Relaxed structures: Cmmm Nb5B6(010) on P4/ncc Sr3SiO5(101)

8 cells of Nb5B6(010) on 1 of Sr3SiO5(101), with [001] along [010]; the film is strained by +4.6% and +1.6% in the plane and −1.3% along its normal. The learned potential PET-MAD placed the film on the substrate, for up to three pairs of terminations. DFT then relaxed up to 6 Å on each side of the interface, with the rest of the substrate held and the rest of the film rigid, and the same atoms of each slab alone.

The interface (96 B, 80 Nb, 70 O, 14 Si and 42 Sr atoms), relaxed in r2SCAN+rVV10:
302
Lattice="6.9025 0 0 0 12.8065 0 0 0 56" pbc="T T F"
O 4.913 7.38 7.238
O 0.039 10.204 7.154
O 1.435 1.945 7.346
Sr 4.877 10.963 7.638
O 6.032 0.419 7.931
Sr 1.24 4.508 7.884
O 2.392 6.673 7.899
Sr 0.262 8.153 8.007
O 6.032 3.084 8.146
Si 3.61 7.797 8.11
O 3.035 9.324 8.12
Si 0.074 1.722 8.218
Sr 1.332 11.625 8.312
Sr 3.732 1.694 8.354
Sr 4.837 5.219 8.618
O 3.433 12.399 9.321
O 2.819 3.827 9.564
O 0.006 5.536 9.675
O 4.115 7.47 9.654
O 0.599 1.483 9.764
O 5.654 10.284 9.955
O 0.731 8.526 10.621
Sr 2.15 6.468 10.679
Sr 5.641 12.787 10.675
Sr 3.366 9.832 10.836
O 4.463 2.217 10.893
Si 6.835 9.906 11.005
O 0.984 11.162 10.967
Si 3.455 3.498 11.051
Sr 6.849 3.432 11.15
Sr 2.138 0.495 11.414
O 4.251 4.858 11.455
Sr 5.6 7.003 11.454
O 2.375 3.058 12.199
O 3.451 7.875 12.354
O 6.178 9.651 12.495
O 4.176 12.027 12.517
O 0 0.997 12.658
O 1.076 5.813 12.812
Sr 4.731 1.924 13.584
O 6.178 3.948 13.589
Sr 1.28 8.327 13.584
Sr 3.451 5.429 13.919
O 2.375 10.541 13.885
Si 0 5.366 13.959
O 5.826 6.595 14.034
Sr 0 11.706 14
Si 3.451 11.769 13.959
O 2.726 0.381 14.329
Sr 1.28 2.405 14.335
Sr 4.731 8.808 14.335
O 4.527 11.322 15.106
O 3.451 3.332 15.261
O 0.725 5.108 15.402
O 2.726 7.484 15.424
O 0 9.26 15.565
O 5.826 1.27 15.72
Sr 5.623 3.784 16.491
Sr 2.172 10.187 16.491
O 0.725 12.211 16.496
Sr 3.451 0.886 16.826
O 4.527 5.997 16.792
Si 0 0.823 16.866
O 1.076 2.051 16.941
Sr 0 7.163 16.907
Si 3.451 7.226 16.866
Sr 2.172 4.265 17.242
O 4.176 8.644 17.236
Sr 5.623 10.668 17.242
O 2.375 6.779 18.013
O 3.451 11.595 18.168
O 6.178 0.565 18.309
O 4.176 2.941 18.331
O 0 4.717 18.472
O 1.076 9.534 18.627
Sr 4.731 5.644 19.398
O 6.178 7.668 19.403
Sr 1.28 12.048 19.398
O 2.375 1.454 19.699
Sr 3.451 9.15 19.733
Sr 0 2.62 19.814
Si 3.451 2.683 19.773
Si 0 9.086 19.773
O 5.826 10.315 19.848
O 2.726 4.101 20.144
Sr 1.28 6.125 20.149
Sr 4.731 12.528 20.149
O 4.527 2.236 20.92
O 3.451 7.052 21.075
O 0.725 8.828 21.216
O 2.726 11.204 21.238
O 6.88 0.209 21.279
O 5.87 5.022 21.61
O 0.755 3.118 22.23
Sr 2.103 1.045 22.372
Sr 5.588 7.502 22.379
Sr 3.454 4.555 22.609
Si 0.062 4.509 22.72
O 4.47 9.671 22.667
Si 3.408 10.912 22.7
Sr 6.855 10.924 22.651
O 1.154 5.723 22.876
Sr 5.66 1.588 23.026
Sr 2.22 8.013 23.006
O 4.211 12.291 23.103
O 2.228 10.47 23.716
O 0.483 0.189 24.113
O 3.4 2.444 24.089
O 3.99 6.552 24.128
O 6.299 4.197 24.176
O 6.839 8.45 24.264
Sr 0.437 6.37 25.498
Sr 4.747 9.402 25.519
Sr 3.833 0.192 25.555
Sr 1.322 3.018 25.571
Si 0.218 0.206 25.722
Si 3.698 6.443 25.735
Sr 4.686 3.521 25.924
Sr 1.171 9.752 25.867
O 6.048 1.439 25.99
O 2.747 5.125 26.024
O 2.822 7.801 26.078
O 6.383 11.579 26.111
O 1.63 0.728 26.362
O 5.164 6.3 26.478
O 3.148 10.971 26.473
Nb 2.476 4.819 28.334
Nb 2.607 11.195 28.32
Nb 6.004 11.227 28.346
Nb 2.425 1.488 28.405
Nb 5.946 1.546 28.39
Nb 5.901 4.961 28.402
Nb 2.522 7.946 28.407
Nb 5.865 7.857 28.397
B 0.759 3.173 29.014
B 4.206 3.198 28.983
B 0.789 9.597 29.019
B 0.776 6.396 29.107
B 4.249 9.576 29.078
B 0.75 12.746 29.134
B 4.243 12.787 29.095
B 4.134 6.388 29.189
B 4.204 1.589 30.049
B 0.752 4.776 30.046
B 0.75 7.989 30.048
B 0.737 1.577 30.093
B 4.173 4.779 30.089
B 4.198 7.983 30.13
B 0.775 11.174 30.097
B 4.244 11.18 30.075
Nb 2.477 3.184 30.782
Nb 5.935 3.18 30.779
Nb 2.438 6.379 30.838
Nb 5.955 6.383 30.838
Nb 2.491 9.577 30.809
Nb 5.965 9.591 30.799
Nb 2.508 12.796 30.828
Nb 5.924 12.784 30.825
Nb 0.761 1.577 32.655
Nb 4.207 1.584 32.65
Nb 0.752 4.776 32.656
Nb 4.208 4.78 32.66
Nb 0.756 7.988 32.658
Nb 4.21 7.982 32.664
Nb 0.756 11.184 32.663
Nb 4.211 11.182 32.662
B 2.482 3.18 33.346
B 5.934 3.18 33.346
B 2.482 6.381 33.346
B 5.934 6.381 33.346
B 2.482 9.583 33.346
B 5.934 9.583 33.346
B 2.482 12.785 33.346
B 5.934 12.785 33.346
B 2.483 1.58 34.305
B 5.934 1.58 34.305
B 2.483 4.782 34.305
B 5.934 4.782 34.305
B 2.483 7.983 34.305
B 5.934 7.983 34.305
B 2.483 11.185 34.305
B 5.934 11.185 34.305
Nb 0.758 3.182 35.196
Nb 4.209 3.182 35.196
Nb 0.758 6.383 35.196
Nb 4.209 6.383 35.196
Nb 0.758 9.585 35.196
Nb 4.209 9.585 35.196
Nb 0.758 12.787 35.196
Nb 4.209 12.787 35.196
B 2.483 1.58 36.087
B 5.934 1.58 36.087
B 2.483 4.782 36.087
B 5.934 4.782 36.087
B 2.483 7.983 36.087
B 5.934 7.983 36.087
B 2.483 11.185 36.087
B 5.934 11.185 36.087
B 2.481 3.182 37.046
B 5.933 3.182 37.046
B 2.481 6.383 37.046
B 5.933 6.383 37.046
B 2.481 9.585 37.046
B 5.933 9.585 37.046
B 2.481 12.786 37.046
B 5.933 12.786 37.046
Nb 0.756 1.582 37.747
Nb 4.207 1.582 37.747
Nb 0.756 4.784 37.747
Nb 4.207 4.784 37.747
Nb 0.756 7.985 37.747
Nb 4.207 7.985 37.747
Nb 0.756 11.187 37.747
Nb 4.207 11.187 37.747
Nb 2.481 3.183 39.568
Nb 5.932 3.183 39.568
Nb 2.481 6.384 39.568
Nb 5.932 6.384 39.568
Nb 2.481 9.586 39.568
Nb 5.932 9.586 39.568
Nb 2.481 12.788 39.568
Nb 5.932 12.788 39.568
B 0.756 1.58 40.287
B 4.207 1.58 40.287
B 0.756 4.781 40.287
B 4.207 4.781 40.287
B 0.756 7.983 40.287
B 4.207 7.983 40.287
B 0.756 11.185 40.287
B 4.207 11.185 40.287
B 0.756 3.182 41.335
B 4.207 3.182 41.335
B 0.756 6.383 41.335
B 4.207 6.383 41.335
B 0.756 9.585 41.335
B 4.207 9.585 41.335
B 0.756 12.786 41.335
B 4.207 12.786 41.335
Nb 2.482 1.581 42.051
Nb 5.934 1.581 42.051
Nb 2.482 4.782 42.051
Nb 5.934 4.782 42.051
Nb 2.482 7.984 42.051
Nb 5.934 7.984 42.051
Nb 2.482 11.186 42.051
Nb 5.934 11.186 42.051
Nb 0.756 3.182 43.873
Nb 4.207 3.182 43.873
Nb 0.756 6.383 43.873
Nb 4.207 6.383 43.873
Nb 0.756 9.585 43.873
Nb 4.207 9.585 43.873
Nb 0.756 12.787 43.873
Nb 4.207 12.787 43.873
B 2.482 1.579 44.57
B 5.933 1.579 44.57
B 2.482 4.781 44.57
B 5.933 4.781 44.57
B 2.482 7.983 44.57
B 5.933 7.983 44.57
B 2.482 11.184 44.57
B 5.933 11.184 44.57
B 2.481 3.18 45.518
B 5.932 3.18 45.518
B 2.481 6.382 45.518
B 5.932 6.382 45.518
B 2.481 9.584 45.518
B 5.932 9.584 45.518
B 2.481 12.785 45.518
B 5.932 12.785 45.518
Nb 0.756 1.579 46.423
Nb 4.207 1.579 46.423
Nb 0.756 4.781 46.423
Nb 4.207 4.781 46.423
Nb 0.756 7.982 46.423
Nb 4.207 7.982 46.423
Nb 0.756 11.184 46.423
Nb 4.207 11.184 46.423
B 2.481 3.181 47.296
B 5.932 3.181 47.296
B 2.481 6.383 47.296
B 5.932 6.383 47.296
B 2.481 9.584 47.296
B 5.932 9.584 47.296
B 2.481 12.786 47.296
B 5.932 12.786 47.296
B 2.479 1.579 48.224
B 5.931 1.579 48.224
B 2.479 4.781 48.224
B 5.931 4.781 48.224
B 2.479 7.982 48.224
B 5.931 7.982 48.224
B 2.479 11.184 48.224
B 5.931 11.184 48.224
Nb 0.755 3.179 48.888
Nb 4.206 3.179 48.888
Nb 0.755 6.381 48.888
Nb 4.206 6.381 48.888
Nb 0.755 9.582 48.888
Nb 4.206 9.582 48.888
Nb 0.755 12.784 48.888
Nb 4.206 12.784 48.888

The strained slab of Cmmm Nb5B6(010) alone (96 B and 80 Nb atoms), relaxed in r2SCAN+rVV10:
176
Lattice="6.9025 0 0 0 12.8065 0 0 0 33.6" pbc="T T F"
Nb 2.507 1.586 6.557
Nb 5.958 1.586 6.557
Nb 2.507 4.788 6.557
Nb 5.958 4.788 6.557
Nb 2.507 7.989 6.557
Nb 5.958 7.989 6.557
Nb 2.507 11.191 6.557
Nb 5.958 11.191 6.557
B 0.782 3.187 7.207
B 4.233 3.187 7.207
B 0.782 6.388 7.207
B 4.233 6.388 7.207
B 0.782 9.59 7.207
B 4.233 9.59 7.207
B 0.782 12.792 7.207
B 4.233 12.792 7.207
B 0.782 1.586 8.219
B 4.233 1.586 8.219
B 0.782 4.788 8.219
B 4.233 4.788 8.219
B 0.782 7.99 8.219
B 4.233 7.99 8.219
B 0.782 11.191 8.219
B 4.233 11.191 8.219
Nb 2.507 3.187 8.934
Nb 5.958 3.187 8.934
Nb 2.507 6.389 8.934
Nb 5.958 6.389 8.934
Nb 2.507 9.591 8.934
Nb 5.958 9.591 8.934
Nb 2.507 12.792 8.934
Nb 5.958 12.792 8.934
Nb 0.782 1.586 10.795
Nb 4.233 1.586 10.795
Nb 0.782 4.788 10.795
Nb 4.233 4.788 10.795
Nb 0.782 7.99 10.795
Nb 4.233 7.99 10.795
Nb 0.782 11.191 10.795
Nb 4.233 11.191 10.795
B 2.507 3.187 11.479
B 5.958 3.187 11.479
B 2.507 6.388 11.479
B 5.958 6.388 11.479
B 2.507 9.59 11.479
B 5.958 9.59 11.479
B 2.507 12.792 11.479
B 5.958 12.792 11.479
B 2.508 1.587 12.438
B 5.959 1.587 12.438
B 2.508 4.789 12.438
B 5.959 4.789 12.438
B 2.508 7.99 12.438
B 5.959 7.99 12.438
B 2.508 11.192 12.438
B 5.959 11.192 12.438
Nb 0.783 3.189 13.33
Nb 4.234 3.189 13.33
Nb 0.783 6.39 13.33
Nb 4.234 6.39 13.33
Nb 0.783 9.592 13.33
Nb 4.234 9.592 13.33
Nb 0.783 12.794 13.33
Nb 4.234 12.794 13.33
B 2.507 1.587 14.221
B 5.958 1.587 14.221
B 2.507 4.789 14.221
B 5.958 4.789 14.221
B 2.507 7.99 14.221
B 5.958 7.99 14.221
B 2.507 11.192 14.221
B 5.958 11.192 14.221
B 2.506 3.188 15.18
B 5.957 3.188 15.18
B 2.506 6.39 15.18
B 5.957 6.39 15.18
B 2.506 9.592 15.18
B 5.957 9.592 15.18
B 2.506 12.793 15.18
B 5.957 12.793 15.18
Nb 0.781 1.589 15.881
Nb 4.232 1.589 15.881
Nb 0.781 4.79 15.881
Nb 4.232 4.79 15.881
Nb 0.781 7.992 15.881
Nb 4.232 7.992 15.881
Nb 0.781 11.194 15.881
Nb 4.232 11.194 15.881
Nb 2.506 3.189 17.702
Nb 5.957 3.189 17.702
Nb 2.506 6.391 17.702
Nb 5.957 6.391 17.702
Nb 2.506 9.593 17.702
Nb 5.957 9.593 17.702
Nb 2.506 12.795 17.702
Nb 5.957 12.795 17.702
B 0.78 1.587 18.42
B 4.232 1.587 18.42
B 0.78 4.788 18.42
B 4.232 4.788 18.42
B 0.78 7.99 18.42
B 4.232 7.99 18.42
B 0.78 11.192 18.42
B 4.232 11.192 18.42
B 0.78 3.188 19.468
B 4.232 3.188 19.468
B 0.78 6.39 19.468
B 4.232 6.39 19.468
B 0.78 9.592 19.468
B 4.232 9.592 19.468
B 0.78 12.793 19.468
B 4.232 12.793 19.468
Nb 2.507 1.588 20.185
Nb 5.958 1.588 20.185
Nb 2.507 4.789 20.185
Nb 5.958 4.789 20.185
Nb 2.507 7.991 20.185
Nb 5.958 7.991 20.185
Nb 2.507 11.193 20.185
Nb 5.958 11.193 20.185
Nb 0.78 3.189 22.006
Nb 4.232 3.189 22.006
Nb 0.78 6.39 22.006
Nb 4.232 6.39 22.006
Nb 0.78 9.592 22.006
Nb 4.232 9.592 22.006
Nb 0.78 12.793 22.006
Nb 4.232 12.793 22.006
B 2.506 1.586 22.703
B 5.957 1.586 22.703
B 2.506 4.788 22.703
B 5.957 4.788 22.703
B 2.506 7.989 22.703
B 5.957 7.989 22.703
B 2.506 11.191 22.703
B 5.957 11.191 22.703
B 2.505 3.187 23.652
B 5.956 3.187 23.652
B 2.505 6.389 23.652
B 5.956 6.389 23.652
B 2.505 9.591 23.652
B 5.956 9.591 23.652
B 2.505 12.792 23.652
B 5.956 12.792 23.652
Nb 0.781 1.586 24.557
Nb 4.232 1.586 24.557
Nb 0.781 4.788 24.557
Nb 4.232 4.788 24.557
Nb 0.781 7.989 24.557
Nb 4.232 7.989 24.557
Nb 0.781 11.191 24.557
Nb 4.232 11.191 24.557
B 2.505 3.188 25.43
B 5.956 3.188 25.43
B 2.505 6.389 25.43
B 5.956 6.389 25.43
B 2.505 9.591 25.43
B 5.956 9.591 25.43
B 2.505 12.793 25.43
B 5.956 12.793 25.43
B 2.504 1.586 26.357
B 5.955 1.586 26.357
B 2.504 4.788 26.357
B 5.955 4.788 26.357
B 2.504 7.989 26.357
B 5.955 7.989 26.357
B 2.504 11.191 26.357
B 5.955 11.191 26.357
Nb 0.779 3.186 27.021
Nb 4.231 3.186 27.021
Nb 0.779 6.387 27.021
Nb 4.231 6.387 27.021
Nb 0.779 9.589 27.021
Nb 4.231 9.589 27.021
Nb 0.779 12.791 27.021
Nb 4.231 12.791 27.021

The interface (96 B, 80 Nb, 70 O, 14 Si and 42 Sr atoms), relaxed in r2SCAN+rVV10:
302
Lattice="6.9025 0 0 0 12.8065 0 0 0 56" pbc="T T F"
O 0.039 10.204 7.173
O 4.913 7.38 7.257
O 1.435 1.945 7.366
Sr 4.877 10.963 7.657
Sr 1.24 4.508 7.904
O 2.392 6.673 7.919
O 6.032 0.419 7.951
Sr 0.262 8.153 8.027
Si 3.61 7.797 8.13
O 3.035 9.324 8.139
Si 0.074 1.722 8.237
O 6.032 3.084 8.166
Sr 1.332 11.625 8.332
Sr 3.732 1.694 8.374
Sr 4.837 5.219 8.638
O 3.433 12.399 9.341
O 2.819 3.827 9.584
O 0.006 5.536 9.695
O 4.115 7.47 9.674
O 0.599 1.483 9.784
O 5.654 10.284 9.975
O 0.731 8.526 10.641
Sr 2.15 6.468 10.699
Sr 5.641 12.787 10.695
O 4.463 2.217 10.913
Sr 3.366 9.832 10.856
Si 6.835 9.906 11.025
O 0.984 11.162 10.987
Si 3.455 3.498 11.071
Sr 6.849 3.432 11.17
Sr 2.138 0.495 11.434
O 4.251 4.858 11.475
Sr 5.6 7.003 11.473
O 2.375 3.058 12.219
O 3.451 7.875 12.374
O 6.178 9.651 12.515
O 4.176 12.027 12.537
O 0 0.997 12.677
O 1.076 5.813 12.832
Sr 4.731 1.924 13.603
O 6.178 3.948 13.609
Sr 1.28 8.327 13.603
Sr 3.451 5.429 13.938
O 2.375 10.541 13.905
Si 0 5.366 13.979
Sr 0 11.706 14.02
Si 3.451 11.769 13.979
O 5.826 6.595 14.053
O 2.726 0.381 14.349
Sr 1.28 2.405 14.355
Sr 4.731 8.808 14.355
O 4.527 11.322 15.126
O 3.451 3.332 15.281
O 0.725 5.108 15.422
O 2.726 7.484 15.444
O 0 9.26 15.584
O 5.826 1.27 15.739
Sr 5.623 3.784 16.511
Sr 2.172 10.187 16.511
O 0.725 12.211 16.516
Sr 3.451 0.886 16.846
O 4.527 5.997 16.812
Si 0 0.823 16.886
Sr 0 7.163 16.927
Si 3.451 7.226 16.886
O 1.076 2.051 16.96
Sr 2.172 4.265 17.262
O 4.176 8.644 17.256
Sr 5.623 10.668 17.262
O 2.375 6.779 18.033
O 3.451 11.595 18.188
O 6.178 0.565 18.329
O 4.176 2.941 18.35
O 0 4.717 18.491
O 1.076 9.534 18.646
Sr 4.731 5.644 19.418
O 6.178 7.668 19.423
Sr 1.28 12.048 19.418
O 2.375 1.454 19.719
Sr 0 2.62 19.834
Si 3.451 2.683 19.793
Si 0 9.086 19.793
Sr 3.451 9.15 19.753
O 5.826 10.315 19.867
O 2.726 4.101 20.163
Sr 1.28 6.125 20.169
Sr 4.731 12.528 20.169
O 4.527 2.236 20.94
O 3.451 7.052 21.095
O 0.725 8.828 21.236
O 6.88 0.21 21.299
O 2.726 11.204 21.258
O 5.872 5.02 21.636
O 0.758 3.117 22.262
Sr 2.108 1.046 22.39
Sr 5.594 7.497 22.404
Sr 3.458 4.562 22.629
Si 0.064 4.511 22.748
O 4.475 9.671 22.687
Si 3.412 10.911 22.718
Sr 6.859 10.924 22.66
O 1.158 5.722 22.899
Sr 5.659 1.589 23.038
Sr 2.214 8.005 23.024
O 4.214 12.289 23.122
O 2.235 10.467 23.739
O 0.481 0.192 24.129
O 3.406 2.44 24.108
O 6.299 4.195 24.203
O 3.997 6.568 24.155
O 6.838 8.454 24.286
Sr 4.737 9.393 25.5
Sr 3.857 0.177 25.588
Sr 1.328 3.033 25.559
Sr 0.465 6.385 25.593
Si 0.233 0.211 25.739
Si 3.71 6.439 25.762
Sr 4.681 3.516 25.938
Sr 1.164 9.759 25.871
O 6.067 1.441 26.029
O 2.753 5.121 26.029
O 2.829 7.797 26.11
O 6.381 11.592 26.129
O 1.656 0.732 26.359
O 5.175 6.29 26.502
O 3.146 10.959 26.503
Nb 2.576 11.182 28.346
Nb 6.01 11.19 28.344
Nb 2.405 1.492 28.389
Nb 5.933 1.555 28.391
Nb 2.467 4.779 28.359
Nb 5.873 4.901 28.425
Nb 5.865 7.886 28.399
Nb 2.518 7.965 28.402
B 0.732 3.174 29.023
B 4.184 3.177 28.982
B 0.782 6.386 29.003
B 0.778 9.575 29.037
B 4.114 6.374 29.135
B 4.241 9.567 29.09
B 0.746 12.727 29.115
B 4.231 12.783 29.069
B 4.197 1.586 29.939
B 0.737 4.77 29.943
B 0.745 7.971 29.941
B 0.73 1.571 29.982
B 4.16 4.758 29.983
B 4.183 7.977 30.012
B 0.754 11.153 30.002
B 4.25 11.177 29.966
Nb 2.467 3.164 30.899
Nb 5.914 3.167 30.907
Nb 2.433 6.363 30.918
Nb 5.938 6.376 30.916
Nb 2.484 9.578 30.913
Nb 5.938 9.573 30.915
Nb 2.481 12.784 30.922
Nb 5.926 12.769 30.908
B 0.745 1.571 31.797
B 4.199 1.572 31.787
B 0.744 4.769 31.79
B 4.191 4.764 31.794
B 0.75 7.97 31.79
B 4.2 7.973 31.808
B 0.751 11.168 31.804
B 4.21 11.177 31.801
B 0.747 3.17 32.749
B 4.193 3.167 32.749
B 0.747 6.369 32.761
B 4.196 6.368 32.752
B 0.751 9.569 32.757
B 4.204 9.575 32.76
B 0.75 12.774 32.757
B 4.207 12.775 32.757
Nb 2.474 1.568 33.456
Nb 5.926 1.568 33.456
Nb 2.474 4.769 33.456
Nb 5.926 4.769 33.456
Nb 2.474 7.971 33.456
Nb 5.926 7.971 33.456
Nb 2.474 11.172 33.456
Nb 5.926 11.172 33.456
Nb 0.748 3.168 35.277
Nb 4.199 3.168 35.277
Nb 0.748 6.37 35.277
Nb 4.199 6.37 35.277
Nb 0.748 9.572 35.277
Nb 4.199 9.572 35.277
Nb 0.748 12.773 35.277
Nb 4.199 12.773 35.277
B 2.474 1.565 35.995
B 5.925 1.565 35.995
B 2.474 4.767 35.995
B 5.925 4.767 35.995
B 2.474 7.969 35.995
B 5.925 7.969 35.995
B 2.474 11.17 35.995
B 5.925 11.17 35.995
B 2.474 3.167 37.043
B 5.925 3.167 37.043
B 2.474 6.369 37.043
B 5.925 6.369 37.043
B 2.474 9.57 37.043
B 5.925 9.57 37.043
B 2.474 12.772 37.043
B 5.925 12.772 37.043
Nb 0.749 1.567 37.759
Nb 4.2 1.567 37.759
Nb 0.749 4.768 37.759
Nb 4.2 4.768 37.759
Nb 0.749 7.97 37.759
Nb 4.2 7.97 37.759
Nb 0.749 11.171 37.759
Nb 4.2 11.171 37.759
Nb 2.474 3.167 39.581
Nb 5.925 3.167 39.581
Nb 2.474 6.369 39.581
Nb 5.925 6.369 39.581
Nb 2.474 9.571 39.581
Nb 5.925 9.571 39.581
Nb 2.474 12.772 39.581
Nb 5.925 12.772 39.581
B 0.749 1.565 40.282
B 4.2 1.565 40.282
B 0.749 4.766 40.282
B 4.2 4.766 40.282
B 0.749 7.968 40.282
B 4.2 7.968 40.282
B 0.749 11.169 40.282
B 4.2 11.169 40.282
B 0.75 3.167 41.242
B 4.201 3.167 41.242
B 0.75 6.368 41.242
B 4.201 6.368 41.242
B 0.75 9.57 41.242
B 4.201 9.57 41.242
B 0.75 12.771 41.242
B 4.201 12.771 41.242
Nb 2.476 1.567 42.133
Nb 5.928 1.567 42.133
Nb 2.476 4.768 42.133
Nb 5.928 4.768 42.133
Nb 2.476 7.97 42.133
Nb 5.928 7.97 42.133
Nb 2.476 11.172 42.133
Nb 5.928 11.172 42.133
B 0.75 3.167 43.024
B 4.201 3.167 43.024
B 0.75 6.368 43.024
B 4.201 6.368 43.024
B 0.75 9.57 43.024
B 4.201 9.57 43.024
B 0.75 12.771 43.024
B 4.201 12.771 43.024
B 0.748 1.566 43.983
B 4.199 1.566 43.983
B 0.748 4.768 43.983
B 4.199 4.768 43.983
B 0.748 7.97 43.983
B 4.199 7.97 43.983
B 0.748 11.171 43.983
B 4.199 11.171 43.983
Nb 2.475 3.169 44.67
Nb 5.926 3.169 44.67
Nb 2.475 6.371 44.67
Nb 5.926 6.371 44.67
Nb 2.475 9.573 44.67
Nb 5.926 9.573 44.67
Nb 2.475 12.774 44.67
Nb 5.926 12.774 44.67
Nb 0.751 1.566 46.509
Nb 4.202 1.566 46.509
Nb 0.751 4.767 46.509
Nb 4.202 4.767 46.509
Nb 0.751 7.969 46.509
Nb 4.202 7.969 46.509
Nb 0.751 11.171 46.509
Nb 4.202 11.171 46.509
B 2.475 3.168 47.222
B 5.926 3.168 47.222
B 2.475 6.369 47.222
B 5.926 6.369 47.222
B 2.475 9.571 47.222
B 5.926 9.571 47.222
B 2.475 12.773 47.222
B 5.926 12.773 47.222
B 2.474 1.566 48.21
B 5.926 1.566 48.21
B 2.474 4.768 48.21
B 5.926 4.768 48.21
B 2.474 7.969 48.21
B 5.926 7.969 48.21
B 2.474 11.171 48.21
B 5.926 11.171 48.21
Nb 0.75 3.165 48.886
Nb 4.201 3.165 48.886
Nb 0.75 6.367 48.886
Nb 4.201 6.367 48.886
Nb 0.75 9.569 48.886
Nb 4.201 9.569 48.886
Nb 0.75 12.77 48.886
Nb 4.201 12.77 48.886

The strained slab of Cmmm Nb5B6(010) alone (96 B and 80 Nb atoms), relaxed in r2SCAN+rVV10:
176
Lattice="6.9025 0 0 0 12.8065 0 0 0 33.6" pbc="T T F"
Nb 2.52 1.577 6.553
Nb 5.971 1.577 6.553
Nb 2.52 4.778 6.553
Nb 5.971 4.778 6.553
Nb 2.52 7.98 6.553
Nb 5.971 7.98 6.553
Nb 2.52 11.181 6.553
Nb 5.971 11.182 6.553
B 0.794 3.178 7.197
B 4.245 3.178 7.197
B 0.794 6.379 7.197
B 4.245 6.379 7.197
B 0.794 9.581 7.197
B 4.245 9.581 7.197
B 0.794 12.783 7.197
B 4.245 12.783 7.197
B 0.794 1.577 8.105
B 4.245 1.577 8.105
B 0.794 4.779 8.105
B 4.245 4.779 8.105
B 0.794 7.98 8.105
B 4.245 7.98 8.105
B 0.794 11.182 8.105
B 4.245 11.182 8.105
Nb 2.52 3.178 9.046
Nb 5.971 3.178 9.046
Nb 2.52 6.379 9.046
Nb 5.971 6.379 9.046
Nb 2.52 9.581 9.046
Nb 5.971 9.581 9.046
Nb 2.52 12.783 9.046
Nb 5.971 12.783 9.046
B 0.794 1.577 9.936
B 4.245 1.577 9.936
B 0.794 4.779 9.936
B 4.245 4.779 9.936
B 0.794 7.98 9.936
B 4.245 7.98 9.936
B 0.794 11.182 9.936
B 4.245 11.182 9.936
B 0.794 3.178 10.89
B 4.245 3.178 10.89
B 0.794 6.379 10.89
B 4.245 6.379 10.89
B 0.794 9.581 10.89
B 4.245 9.581 10.89
B 0.794 12.783 10.89
B 4.245 12.783 10.89
Nb 2.52 1.577 11.592
Nb 5.971 1.577 11.592
Nb 2.52 4.778 11.592
Nb 5.971 4.778 11.592
Nb 2.52 7.98 11.592
Nb 5.971 7.98 11.592
Nb 2.52 11.182 11.592
Nb 5.971 11.182 11.592
Nb 0.794 3.178 13.414
Nb 4.245 3.178 13.414
Nb 0.794 6.379 13.414
Nb 4.245 6.379 13.414
Nb 0.794 9.581 13.414
Nb 4.245 9.581 13.414
Nb 0.794 12.783 13.414
Nb 4.245 12.783 13.414
B 2.52 1.575 14.132
B 5.971 1.575 14.132
B 2.52 4.776 14.132
B 5.971 4.776 14.132
B 2.52 7.978 14.132
B 5.971 7.978 14.132
B 2.52 11.18 14.132
B 5.971 11.18 14.132
B 2.52 3.176 15.18
B 5.971 3.176 15.18
B 2.52 6.378 15.18
B 5.971 6.378 15.18
B 2.52 9.58 15.18
B 5.971 9.58 15.18
B 2.52 12.781 15.18
B 5.971 12.781 15.18
Nb 0.795 1.576 15.896
Nb 4.246 1.576 15.896
Nb 0.795 4.777 15.896
Nb 4.246 4.777 15.896
Nb 0.795 7.979 15.896
Nb 4.246 7.979 15.896
Nb 0.795 11.181 15.896
Nb 4.246 11.181 15.896
Nb 2.52 3.177 17.718
Nb 5.971 3.177 17.718
Nb 2.52 6.378 17.718
Nb 5.971 6.378 17.718
Nb 2.52 9.58 17.718
Nb 5.971 9.58 17.718
Nb 2.52 12.782 17.718
Nb 5.971 12.782 17.718
B 0.795 1.574 18.419
B 4.246 1.574 18.419
B 0.795 4.776 18.419
B 4.246 4.776 18.419
B 0.795 7.977 18.419
B 4.246 7.977 18.419
B 0.795 11.179 18.419
B 4.246 11.179 18.419
B 0.796 3.176 19.379
B 4.247 3.176 19.379
B 0.796 6.377 19.379
B 4.247 6.377 19.379
B 0.796 9.579 19.379
B 4.247 9.579 19.379
B 0.796 12.781 19.379
B 4.247 12.781 19.379
Nb 2.522 1.576 20.27
Nb 5.973 1.576 20.27
Nb 2.522 4.778 20.27
Nb 5.973 4.778 20.27
Nb 2.522 7.979 20.27
Nb 5.973 7.979 20.27
Nb 2.522 11.181 20.27
Nb 5.973 11.181 20.27
B 0.795 3.176 21.161
B 4.246 3.176 21.161
B 0.795 6.378 21.161
B 4.246 6.378 21.161
B 0.795 9.579 21.161
B 4.246 9.579 21.161
B 0.795 12.781 21.161
B 4.246 12.781 21.161
B 0.794 1.576 22.12
B 4.245 1.576 22.12
B 0.794 4.777 22.12
B 4.245 4.777 22.12
B 0.794 7.979 22.12
B 4.245 7.979 22.12
B 0.794 11.181 22.12
B 4.245 11.181 22.12
Nb 2.521 3.179 22.807
Nb 5.972 3.179 22.807
Nb 2.521 6.38 22.807
Nb 5.972 6.38 22.807
Nb 2.521 9.582 22.807
Nb 5.972 9.582 22.807
Nb 2.521 12.784 22.807
Nb 5.972 12.784 22.807
Nb 0.797 1.575 24.646
Nb 4.248 1.575 24.646
Nb 0.797 4.777 24.646
Nb 4.248 4.777 24.646
Nb 0.797 7.978 24.646
Nb 4.248 7.978 24.646
Nb 0.797 11.18 24.646
Nb 4.248 11.18 24.646
B 2.52 3.177 25.359
B 5.971 3.177 25.359
B 2.52 6.379 25.359
B 5.971 6.379 25.359
B 2.52 9.58 25.359
B 5.971 9.58 25.359
B 2.52 12.782 25.359
B 5.971 12.782 25.359
B 2.52 1.575 26.346
B 5.971 1.575 26.346
B 2.52 4.777 26.346
B 5.971 4.777 26.346
B 2.52 7.978 26.346
B 5.971 7.978 26.346
B 2.52 11.18 26.346
B 5.971 11.18 26.346
Nb 0.795 3.175 27.023
Nb 4.247 3.175 27.023
Nb 0.795 6.376 27.023
Nb 4.247 6.376 27.023
Nb 0.795 9.578 27.023
Nb 4.247 9.578 27.023
Nb 0.795 12.78 27.023
Nb 4.247 12.78 27.023
